Crystal record: La4Se3OAt4 (Cm)

La4Se3OAt4 was built from LaSAt (R-3m; itself a constructed crystal) by replacing 75% of the S by Se in an ordered pattern, then replacing S by O.

The geometry is from r2SCAN+D3(BJ) (620 eV cutoff) under symmetry constraints. Values from the hybrid HSE06+D3(BJ) and rVV10 follow a separate relaxation.

Computing times, on virtual CPUs of a shared AMD EPYC server
Method | k-points | One run
r2SCAN+D3(BJ) | 5×3×5 | 2.8 min on 2 CPUs
rVV10 | 5×3×5 | 2.9 min on 2 CPUs
HSE06+D3(BJ) | 3×2×3 | 1.8 min on 4 CPUs
One run is the wall time to compute the 12-atom cell from scratch, at fixed geometry with those k-points, plus any analysis of its bands, orbitals and charges, which differs between methods. Semilocal runs correct the energies, forces and stresses of HSE06+D3(BJ) for a coarse k-mesh, and a single run's time leaves them out.

Spin-orbit coupling splits the 6p bands of At by 2 eV or more, so the gaps, masses and densities of states of a method without it are rough. HSE06+D3(BJ): In tests on layered crystals, this functional made a layer's own lattice about 1% too small, and put the layers about 3% too close. The HSE06+D3(BJ) k-mesh is coarse, which can put its gap about 0.05 eV off.

The crystal is monoclinic (Cm). Its primitive cell in POSCAR format:
La4Se3OAt4
1.0
2.4537 -4.25 0
7.132 4.1177 0.0181
-2.3952 1.4505 11.0612
O Se La At
1 3 4 4
Direct
0.2891 0.1245 0.5781
0.8012 0.5833 0.6024
0.7053 0.9034 0.4106
0.1985 0.4184 0.3969
0.1822 0.0703 0.3645
0.6614 0.5563 0.3227
0.8333 0.9433 0.6665
0.3286 0.3883 0.6571
0.0728 0.7126 0.1457
0.578 0.1847 0.1561
0.9288 0.2867 0.8576
0.4209 0.8282 0.8418

At 0 K, r2SCAN+D3(BJ) finds it unstable, with imaginary vibration at the zone centre (down to 78i cm⁻¹).

Property | r2SCAN+D3(BJ) | HSE06+D3(BJ) | rVV10
Band gap (eV) | 2.33 | 2.70 | 1.81
Formation energy (eV/atom) | −2.219 | −2.170 | −1.930
Volume per atom (Å³) | 37.26 | 34.85 | 37.40
Harmonic-mean electron mass (m_e) | 1.565 | 1.040 | n/a
Harmonic-mean hole mass (m_e) | 1.04 | 0.69 | n/a

In r2SCAN+D3(BJ) the valence edge is mainly Se p and At p; the conduction edge is mainly La d and La f.